Relaxed surfaces of CaSr2F6 (P-3m1)

Miller indices refer to the conventional cell with roughly a = 4.0 Å, c = 19.6 Å. A slab's termination, or an adsorbate's site, needn't be the most stable one. Unless it was free, the lattice is the bulk crystal's, which may come from another functional.

A (0001) slab (2 Ca, 12 F and 4 Sr atoms), relaxed in r2SCAN+rVV10 with the first 9 atoms held:
18
Lattice="4.0025 0 0 -2.0013 3.4663 0 0 0 33.2911" pbc="T T F"
Sr 0 2.311 11.95
F 0 0 12.817
F 0 2.311 14.466
Sr 0 0 15.335
F 2.001 1.155 16.207
F 0 0 17.82
Ca 2.001 1.155 18.529
F 0 2.311 19.238
F 2.001 1.155 20.82
F 0 0 7.725
Sr 2.001 1.155 8.574
F 0 2.311 9.453
F 2.001 1.155 11.072
Ca 0 2.311 21.528
F 0 0 22.246
F 0 2.311 23.831
Sr 0 0 24.713
F 2.001 1.155 25.562

A (10-12) slab (8 Ca, 48 F and 16 Sr atoms), relaxed in r2SCAN+rVV10:
72
Lattice="4.0025 0 0 0 20.7338 0 0 0 26.9899" pbc="T T F"
F 2.001 5.621 7.68
F 0 9.215 7.654
F 2.001 12.812 7.7
F 0 2.009 7.911
F 0 16.432 7.876
F 2.001 19.583 8.033
Sr 0 4.433 8.506
Sr 2.001 8.011 8.469
Sr 0 11.588 8.481
Sr 2.001 15.17 8.581
Ca 2.001 1.005 8.78
Ca 0 18.523 8.842
F 0 6.821 9.329
F 2.001 10.382 9.32
F 2.001 3.257 9.391
F 0 13.951 9.376
F 2.001 17.44 9.605
F 0 20.683 9.606
F 2.001 8.046 10.946
F 0 4.511 10.981
F 0 11.587 10.955
F 2.001 0.974 11.098
F 2.001 15.15 11.065
F 0 18.437 11.164
Sr 0 6.863 11.816
Sr 2.001 10.39 11.805
Sr 0 13.935 11.844
Sr 2.001 3.333 11.851
Ca 2.001 17.348 11.931
Ca 0 20.636 11.928
F 0 2.126 12.665
F 2.001 5.69 12.677
F 0 9.209 12.659
F 2.001 12.73 12.658
F 0 16.265 12.716
F 2.001 19.549 12.705
F 2.001 3.368 14.332
F 0 6.889 14.331
F 2.001 10.407 14.313
F 0 13.972 14.325
F 2.001 17.282 14.285
F 0 20.567 14.274
Sr 0 2.162 15.146
Sr 2.001 12.765 15.139
Ca 0 16.195 15.062
Ca 2.001 19.484 15.059
Sr 2.001 5.708 15.185
Sr 0 9.234 15.174
F 0 18.395 15.826
F 2.001 0.948 15.925
F 2.001 15.124 15.892
F 0 4.511 16.035
F 2.001 8.052 16.044
F 0 11.587 16.009
F 0 16.149 17.384
F 2.001 19.392 17.385
F 0 2.147 17.614
F 2.001 12.841 17.599
F 2.001 5.715 17.67
F 0 9.277 17.661
Ca 0 18.309 18.148
Ca 2.001 15.093 18.21
Sr 2.001 0.928 18.409
Sr 0 4.51 18.508
Sr 2.001 8.087 18.521
Sr 0 11.665 18.484
F 2.001 17.249 18.957
F 0 14.089 19.079
F 0 20.399 19.114
F 2.001 3.286 19.29
F 0 6.883 19.336
F 2.001 10.477 19.31

A (10-13) slab (8 Ca, 48 F and 16 Sr atoms), relaxed in r2SCAN+rVV10 with the first 29 atoms held:
72
Lattice="4.0025 0 0 2.0013 22.1352 0 0 0 28.2919" pbc="T T F"
Ca 2.001 13.212 11.851
F 2.001 8.54 11.982
F 4.003 21.075 12.109
Ca 4.003 16.403 12.24
F 4.003 12.043 12.538
F 4.003 2.471 12.679
Sr 2.001 19.765 12.721
F 2.001 15.234 12.927
F 2.001 5.998 13.248
Sr 2.001 1.161 13.291
F 4.003 18.453 13.331
F 4.003 9.533 13.82
Sr 4.003 4.69 13.86
F 2.001 21.988 13.904
F 2.001 12.752 14.224
Sr 2.001 8.221 14.43
F 2.001 3.38 14.472
F 4.003 15.943 14.613
Ca 4.003 11.583 14.911
F 4.003 6.912 15.042
F 2.001 19.446 15.169
Ca 2.001 14.775 15.3
F 2.001 10.415 15.598
F 2.001 0.842 15.739
Sr 4.003 18.137 15.781
F 4.003 13.606 15.987
F 4.003 4.37 16.307
F 2.001 16.824 16.391
Sr 2.001 21.668 16.351
F 4.003 12.973 7.657
F 2.001 16.009 8.246
Sr 2.001 11.661 8.346
F 4.003 19.151 8.616
F 4.003 10.398 8.812
Ca 4.003 14.875 8.905
F 4.003 0.592 9.016
Ca 2.001 18.032 9.311
F 2.001 4.109 9.576
F 2.001 13.7 9.552
Sr 4.003 21.437 9.641
F 4.003 16.865 9.967
Sr 4.003 2.816 10.21
F 4.003 7.557 10.188
F 2.001 20.121 10.294
F 2.001 11.179 10.713
F 2.001 1.495 10.84
Sr 2.001 6.307 10.787
F 4.003 14.38 11.178
Sr 4.003 9.795 11.274
F 4.003 4.987 11.418
F 2.001 17.574 11.583
F 2.001 7.922 16.857
Sr 2.001 3.113 17.03
F 4.003 20.33 17.018
F 4.003 11.17 17.205
Sr 4.003 6.615 17.506
F 4.003 1.705 17.587
F 2.001 14.352 17.605
Ca 2.001 10.009 17.86
F 2.001 5.357 18.103
F 4.003 17.736 18.226
Ca 4.003 13.181 18.255
F 4.003 8.879 18.554
F 2.001 21.208 18.797
F 2.001 12.039 18.922
Sr 2.001 16.434 18.871
F 2.001 2.455 19.476
F 4.003 15.128 19.468
Sr 4.003 19.883 19.453
Sr 4.003 1.176 19.941
F 2.001 18.607 20.088
F 4.003 22.029 20.683

A (10-11) slab (6 Ca, 36 F and 12 Sr atoms), relaxed in r2SCAN+rVV10 with the first 24 atoms held:
54
Lattice="4.0025 0 0 2.0013 19.8456 0 0 0 27.0648" pbc="T T F"
F 4.003 12.956 11.445
Sr 2.001 6.946 11.553
F 4.003 0.964 11.665
F 2.001 9.421 11.992
Sr 4.003 3.411 12.099
F 4.003 17.654 12.279
F 4.003 5.89 12.539
Ca 2.001 0.064 12.679
F 2.001 14.468 12.887
F 2.001 2.351 13.084
Ca 2.001 16.754 13.292
F 4.003 10.928 13.433
F 2.001 19.01 13.693
Sr 4.003 13.408 13.872
F 2.001 7.398 13.98
F 4.003 15.854 14.306
Sr 2.001 9.873 14.419
F 4.003 3.862 14.526
F 2.001 12.351 14.858
Sr 4.003 6.34 14.966
F 2.001 0.359 15.078
F 4.003 8.815 15.405
Sr 2.001 2.805 15.512
F 2.001 17.049 15.692
F 4.003 4.686 7.757
F 2.001 1.336 8.336
Sr 2.001 3.743 8.541
F 2.001 18.147 9.018
Ca 4.003 0.537 9.391
F 4.003 15.057 9.47
F 4.003 2.796 9.742
F 2.001 11.523 9.997
Ca 4.003 17.276 10.002
Sr 2.001 13.981 10.428
F 4.003 19.533 10.39
F 4.003 7.99 10.586
F 2.001 4.529 10.949
Sr 4.003 10.475 10.979
F 2.001 16.388 10.986
Ca 2.001 19.315 16.026
F 2.001 5.213 16.112
F 4.003 13.856 16.282
F 4.003 1.746 16.455
Ca 4.003 16.162 16.625
F 2.001 10.356 16.831
F 4.003 18.414 17.012
F 4.003 6.946 17.334
Sr 2.001 12.831 17.318
F 2.001 15.271 17.633
Sr 4.003 9.353 17.864
F 4.003 11.792 18.303
Sr 2.001 5.965 18.519
F 2.001 8.362 18.907
F 4.003 5.003 19.276
